Relaxed structures from a DFT study of gaseous NiCl2(NHMe2); name: dichloro(dimethylamine)nickel

They can include metastable forms and fragments. An ion may have rearranged or come apart. Learned potentials proposed many of the starting structures.

The neutral form of NiCl2(NHMe2) (2 C, 2 Cl, 7 H, 1 N and 1 Ni atoms, triplet), relaxed in ωB97X-D3(BJ):
13
pbc="F F F"
Ni -1.873 -0.503 0.012
Cl -1.941 -0.514 -2.126
Cl -2.558 -0.695 2.032
C 0.353 1.364 -0.112
N 0.052 0.015 0.396
C 0.984 -1.004 -0.118
H -0.339 2.087 0.34
H 0.209 1.371 -1.201
H 1.39 1.658 0.123
H 0.09 0.021 1.412
H 0.742 -1.978 0.331
H 0.862 -1.077 -1.207
H 2.03 -0.745 0.118

The cation of NiCl2(NHMe2) (2 C, 2 Cl, 7 H, 1 N and 1 Ni atoms, charge +1, quartet), relaxed in ωB97X-D3(BJ):
13
pbc="F F F"
Ni 2.096 1.009 -2.044
Cl 0.761 2.564 -1.588
Cl 2.394 -0.968 -1.501
C 0.181 0.009 1.538
N -0.486 0.227 0.289
C -1.32 -0.744 -0.355
H 0.409 0.973 2.013
H 1.142 -0.505 1.316
H -0.421 -0.64 2.188
H -0.234 1.072 -0.245
H -2.044 -0.237 -1.009
H -0.665 -1.376 -0.99
H -1.814 -1.383 0.389

The anion of NiCl2(NHMe2) (2 C, 2 Cl, 7 H, 1 N and 1 Ni atoms, charge -1, doublet), relaxed in ωB97X-D3(BJ):
13
pbc="F F F"
Ni -1.919 -0.509 -0.017
Cl -1.949 -0.524 -2.251
Cl -2.517 -0.658 2.149
C 0.364 1.356 -0.097
N 0.073 0.015 0.394
C 0.992 -0.995 -0.115
H -0.33 2.07 0.369
H 0.191 1.376 -1.184
H 1.408 1.672 0.112
H 0.033 -0.003 1.408
H 0.749 -1.967 0.339
H 0.848 -1.083 -1.202
H 2.056 -0.751 0.095

The neutral form of NiCl(NHMe2) (2 C, 1 Cl, 7 H, 1 N and 1 Ni atoms, doublet), relaxed in ωB97X-D3(BJ):
12
pbc="F F F"
Ni -1.783 0.585 0.617
Cl -3.546 1.624 1.082
C 0.098 -0.455 -1.293
N -0.105 -0.377 0.167
C 1.063 0.217 0.846
H 0.166 0.555 -1.698
H -0.754 -0.955 -1.753
H 1.019 -0.998 -1.537
H -0.216 -1.325 0.515
H 0.905 0.2 1.924
H 1.17 1.255 0.529
H 1.983 -0.325 0.601

The cation of NiCl(NHMe2) (2 C, 1 Cl, 7 H, 1 N and 1 Ni atoms, charge +1, triplet), relaxed in ωB97X-D3(BJ):
12
pbc="F F F"
Ni -1.543 0.975 0.763
Cl -3.557 0.639 0.9
C 0.287 0.313 -1.291
N 0.244 0.434 0.195
C 0.619 -0.847 0.863
H -0.451 -0.424 -1.609
H 1.279 -0.012 -1.612
H 0.06 1.278 -1.746
H 0.936 1.133 0.465
H 1.609 -1.166 0.532
H -0.111 -1.613 0.597
H 0.628 -0.71 1.945
